Relaxed crystal structures

GdSb2 (Cmce), relaxed in r2SCAN+rVV10:
{"group": "Cmce", "cell": {"a": 6.161, "b": 6.029, "c": 18.035}, "sites": [["Gd", "8f", 0, 0.1432, 0.1103], ["Sb", "8e", 0.25, 0.3756, 0.25], ["Sb", "8f", 0, 0.1381, 0.4367]]}

GdAg2 (I4/mmm), relaxed in r2SCAN+rVV10:
{"group": "I4/mmm", "cell": {"a": 3.708, "c": 9.306}, "sites": [["Gd", "2a", 0, 0, 0], ["Ag", "4e", 0, 0, 0.3263]]}

GdAg2 (I4/mmm), relaxed in PBE:
{"group": "I4/mmm", "cell": {"a": 3.775, "c": 9.414}, "sites": [["Gd", "2a", 0, 0, 0], ["Ag", "4e", 0, 0, 0.3283]]}

GdZn2 (Imma), relaxed in r2SCAN+rVV10:
{"group": "Imma", "cell": {"a": 4.441, "b": 7.125, "c": 7.488}, "sites": [["Gd", "4e", 0, 0.25, 0.5364], ["Zn", "8h", 0, 0.0493, 0.1655]]}

GdMn2 (Fd-3m), relaxed in r2SCAN+rVV10:
{"group": "Fd-3m", "origin": 2, "cell": {"a": 7.847}, "sites": [["Gd", "8a", 0.125, 0.125, 0.125], ["Mn", "16d", 0.5, 0.5, 0.5]]}

GdHg2 (P6/mmm), relaxed in r2SCAN+rVV10:
{"group": "P6/mmm", "cell": {"a": 4.91, "c": 3.387}, "sites": [["Gd", "1a", 0, 0, 0], ["Hg", "2d", "1/3", "2/3", 0.5]]}

GdCu2 (Imma), relaxed in r2SCAN+rVV10:
{"group": "Imma", "cell": {"a": 4.292, "b": 6.822, "c": 7.228}, "sites": [["Gd", "4e", 0, 0.25, 0.545], ["Cu", "8h", 0, 0.0559, 0.165]]}

GdAg2 (Imma), relaxed in r2SCAN+rVV10:
{"group": "Imma", "cell": {"a": 4.743, "b": 6.784, "c": 8.123}, "sites": [["Gd", "4e", 0, 0.25, 0.5314], ["Ag", "8h", 0, 0.036, 0.1657]]}

GdBe2 (Fd-3m), relaxed in r2SCAN+rVV10:
{"group": "Fd-3m", "origin": 2, "cell": {"a": 7.142}, "sites": [["Gd", "8a", 0.125, 0.125, 0.125], ["Be", "16d", 0.5, 0.5, 0.5]]}

GdCr2 (C2), relaxed in r2SCAN+rVV10:
{"group": "C2", "cell": {"a": 9.952, "b": 5.453, "c": 5.48, "beta": 123.19}, "sites": [["Gd", "4c", 0.1239, 0, 0.3714], ["Cr", "2a", 0, 0.4762, 0], ["Cr", "2b", 0, 0.5307, 0.5], ["Cr", "4c", 0.2497, 0.2675, 0.0284]]}
